Relaxed structures: Fdd2 Ag2O3(010) on P-3m1 MgCl2(0001)

3 cells of Ag2O3(010) on 5 of MgCl2(0001), with [001] along [11-20]; the film is strained by −0.2% and −0.4% in the plane and +0.5% along its normal. The learned potential PET-MAD placed the film on the substrate, for up to three pairs of terminations. DFT then relaxed up to 6 Å on each side of the interface, with the rest of the substrate held and the rest of the film rigid, and the same atoms of each slab alone.

The interface (42 Ag, 40 Cl, 20 Mg and 63 O atoms), relaxed in r2SCAN+rVV10:
165
Lattice="3.6148 0 0 -1.8074 15.6524 0 0 0 57.6" pbc="T T F"
Cl 1.804 1.04 6.718
Cl -0.004 4.17 6.718
Cl 1.804 7.301 6.718
Cl -0.004 10.431 6.718
Cl 1.804 13.562 6.718
Mg 1.801 3.126 8.097
Mg -0.007 6.256 8.097
Mg 1.801 9.387 8.097
Mg -0.006 12.517 8.097
Mg 1.801 15.648 8.097
Cl -0.005 2.082 9.461
Cl 1.803 5.213 9.461
Cl -0.005 8.343 9.461
Cl 1.803 11.474 9.461
Cl -0.005 14.604 9.461
Cl 1.807 1.044 12.554
Cl 0 4.174 12.554
Cl 1.807 7.304 12.554
Cl 0 10.435 12.554
Cl 1.807 13.565 12.554
Mg 0 0 13.921
Mg 1.807 3.131 13.921
Mg 0 6.261 13.921
Mg 1.807 9.391 13.921
Mg 0 12.522 13.921
Cl 0 2.087 15.287
Cl 1.807 5.218 15.287
Cl 0 8.348 15.287
Cl 1.807 11.478 15.287
Cl 0 14.609 15.287
Cl 1.807 1.044 18.399
Cl 0 4.174 18.399
Cl 1.807 7.304 18.399
Cl 0 10.435 18.399
Cl 1.807 13.565 18.399
Mg 0 0 19.765
Mg 1.807 3.131 19.765
Mg 0 6.261 19.765
Mg 1.807 9.391 19.765
Mg 0 12.522 19.765
Cl 0 2.087 21.131
Cl 1.807 5.218 21.131
Cl 0 8.348 21.131
Cl 1.807 11.478 21.131
Cl 0 14.609 21.131
Cl 0.042 10.415 24.142
Cl 1.771 13.58 24.132
Cl 1.895 7.291 24.157
Cl 1.768 1.097 24.304
Cl 0.039 4.117 24.277
Mg 0.093 6.257 25.541
Mg 1.879 9.392 25.529
Mg -0.016 12.503 25.486
Mg 1.743 15.614 25.591
Mg 1.821 3.166 25.711
Cl 1.911 5.289 26.948
Cl 0.111 8.337 26.885
Cl 1.81 11.481 26.878
Cl -0.092 14.556 26.879
Cl -0.028 2.059 27.105
O 0.826 4.126 29.394
O -0.954 9.363 29.442
O 1.14 14.473 29.475
Ag 3.092 2.782 29.835
Ag 1.29 8.035 29.883
Ag -0.341 13.233 29.92
O 1.806 1.353 30.206
O -0.081 6.675 30.208
O 1.799 11.969 30.27
Ag 3.109 0.042 30.997
Ag 1.14 5.263 30.959
Ag -0.652 10.505 31.003
O 2.526 3.886 31.513
O 0.733 9.152 31.57
O -0.927 14.403 31.644
O 3.42 1.3 32.578
O 1.584 6.495 32.551
O -0.185 11.73 32.577
Ag 2.031 2.698 33.059
Ag 0.226 7.92 33.072
Ag 2.077 13.157 33.092
O 0.776 4.074 33.663
O -1.025 9.293 33.685
O 0.805 14.505 33.711
Ag 2.025 5.461 34.246
Ag 0.224 0.256 34.267
Ag 0.227 10.682 34.258
O 1.612 1.653 34.724
O -0.196 6.871 34.724
O 1.612 12.088 34.724
O 2.517 4.262 35.828
O 0.709 9.48 35.828
O -1.098 14.697 35.828
Ag 1.123 2.849 36.289
Ag -0.685 8.067 36.289
Ag 1.123 13.284 36.289
O -0.13 1.465 36.893
O 1.678 6.682 36.893
O -0.13 11.9 36.893
Ag 1.121 0.081 37.502
Ag 2.928 5.298 37.502
Ag 1.121 10.516 37.502
O 0.702 3.881 37.967
O 2.51 9.099 37.967
O 0.702 14.316 37.967
O 1.606 1.273 39.071
O -0.201 6.49 39.071
O 1.606 11.708 39.071
Ag 0.215 2.687 39.535
Ag 2.022 7.905 39.535
Ag 0.215 13.122 39.535
O 2.584 4.072 40.144
O 0.776 9.289 40.144
O -1.031 14.507 40.144
Ag 2.025 0.24 40.748
Ag 0.217 5.457 40.748
Ag 2.025 10.675 40.748
O 3.419 1.653 41.209
O 1.612 6.871 41.209
O -0.196 12.088 41.209
O 0.709 4.262 42.312
O 2.517 9.48 42.312
O 0.709 14.697 42.312
Ag 2.93 2.849 42.773
Ag 1.123 8.067 42.773
Ag -0.685 13.284 42.773
O 1.678 1.465 43.377
O -0.13 6.682 43.377
O 1.678 11.9 43.377
Ag 2.928 0.081 43.986
Ag 1.121 5.298 43.986
Ag -0.686 10.516 43.986
O 2.51 3.881 44.452
O 0.702 9.099 44.452
O -1.105 14.316 44.452
O 3.414 1.273 45.556
O 1.606 6.49 45.556
O -0.201 11.708 45.556
Ag 1.995 2.668 46.013
Ag 0.188 7.885 46.013
Ag 1.995 13.103 46.013
O 0.753 4.059 46.604
O -1.055 9.277 46.604
O 0.753 14.494 46.604
Ag 0.211 0.215 47.229
Ag 2.018 5.432 47.229
Ag 0.211 10.65 47.229
O 1.607 1.628 47.711
O -0.2 6.846 47.711
O 1.607 12.063 47.711
O 2.598 4.229 48.725
O 0.791 9.446 48.725
O -1.017 14.664 48.725
Ag 1.203 2.882 49.307
Ag -0.605 8.1 49.307
Ag 1.203 13.317 49.307
O 0.001 1.48 50.127
O 1.808 6.697 50.127
O 0.001 11.914 50.127
Ag 1.438 0.158 50.408
Ag -0.369 5.376 50.408
Ag 1.438 10.593 50.408
O 1.014 4.066 50.877
O -0.793 9.283 50.877
O 1.014 14.501 50.877

The strained slab of Fdd2 Ag2O3(010) alone (42 Ag and 63 O atoms), relaxed in r2SCAN+rVV10:
105
Lattice="3.6148 0 0 -1.8074 15.6524 0 0 0 34.56" pbc="T T F"
O 0.96 4.094 6.567
O -0.847 9.311 6.567
O 0.96 14.529 6.567
Ag 3.174 2.807 7.035
Ag 1.366 8.024 7.035
Ag -0.441 13.242 7.035
O 1.793 1.458 7.369
O -0.014 6.676 7.369
O 1.793 11.893 7.369
Ag 3.026 0.057 8.114
Ag 1.219 5.274 8.114
Ag -0.589 10.492 8.114
O 2.599 3.944 8.724
O 0.792 9.162 8.724
O -1.016 14.379 8.724
O 3.417 1.294 9.706
O 1.61 6.511 9.706
O -0.197 11.729 9.706
Ag 2.053 2.713 10.216
Ag 0.246 7.93 10.216
Ag 2.053 13.148 10.216
O 0.792 4.077 10.828
O -1.015 9.294 10.828
O 0.792 14.512 10.828
Ag 0.228 0.253 11.395
Ag 2.035 5.471 11.395
Ag 0.228 10.688 11.395
O 1.613 1.659 11.865
O -0.195 6.877 11.865
O 1.613 12.094 11.865
O 2.518 4.268 12.969
O 0.71 9.486 12.969
O -1.097 14.703 12.969
Ag 1.124 2.855 13.43
Ag -0.683 8.073 13.43
Ag 1.124 13.29 13.43
O -0.128 1.471 14.033
O 1.679 6.688 14.033
O -0.128 11.906 14.033
Ag 1.122 0.087 14.642
Ag 2.93 5.304 14.642
Ag 1.122 10.522 14.642
O 0.704 3.887 15.108
O 2.511 9.104 15.108
O 0.704 14.322 15.108
O 1.607 1.279 16.212
O -0.2 6.496 16.212
O 1.607 11.714 16.212
Ag 0.216 2.693 16.676
Ag 2.023 7.911 16.676
Ag 0.216 13.128 16.676
O 2.585 4.078 17.285
O 0.778 9.295 17.285
O -1.03 14.513 17.285
Ag 2.026 0.246 17.889
Ag 0.219 5.463 17.889
Ag 2.026 10.681 17.889
O 3.42 1.659 18.35
O 1.613 6.877 18.35
O -0.195 12.094 18.35
O 0.71 4.268 19.453
O 2.518 9.486 19.453
O 0.71 14.703 19.453
Ag 2.931 2.855 19.914
Ag 1.124 8.073 19.914
Ag -0.683 13.29 19.914
O 1.679 1.471 20.518
O -0.128 6.688 20.518
O 1.679 11.906 20.518
Ag 2.929 0.087 21.127
Ag 1.122 5.304 21.127
Ag -0.685 10.522 21.127
O 2.511 3.887 21.592
O 0.704 9.104 21.592
O -1.104 14.322 21.592
O 3.415 1.279 22.696
O 1.607 6.496 22.696
O -0.2 11.714 22.696
Ag 1.996 2.674 23.154
Ag 0.189 7.891 23.154
Ag 1.996 13.109 23.154
O 0.754 4.066 23.745
O -1.053 9.283 23.745
O 0.754 14.5 23.745
Ag 0.212 0.221 24.37
Ag 2.019 5.438 24.37
Ag 0.212 10.656 24.37
O 1.608 1.634 24.852
O -0.199 6.852 24.852
O 1.608 12.069 24.852
O 2.599 4.235 25.866
O 0.792 9.452 25.866
O -1.016 14.67 25.866
Ag 1.204 2.888 26.448
Ag -0.603 8.106 26.448
Ag 1.204 13.323 26.448
O 0.002 1.486 27.268
O 1.809 6.703 27.268
O 0.002 11.92 27.268
Ag 1.439 0.164 27.549
Ag -0.368 5.382 27.549
Ag 1.439 10.599 27.549
O 1.015 4.072 28.018
O -0.792 9.289 28.018
O 1.015 14.507 28.018
